Relaxed crystal structures

N3S3F3 (R-3), relaxed in HSE06+D3:
{"group": "R-3", "cell": {"a": 10.18, "c": 9.308}, "sites": [["N", "18f", 0.0294, 0.1619, 0.3352], ["S", "18f", 0.0315, 0.1726, 0.6891], ["F", "18f", 0.033, 0.1896, 0.8621]]}
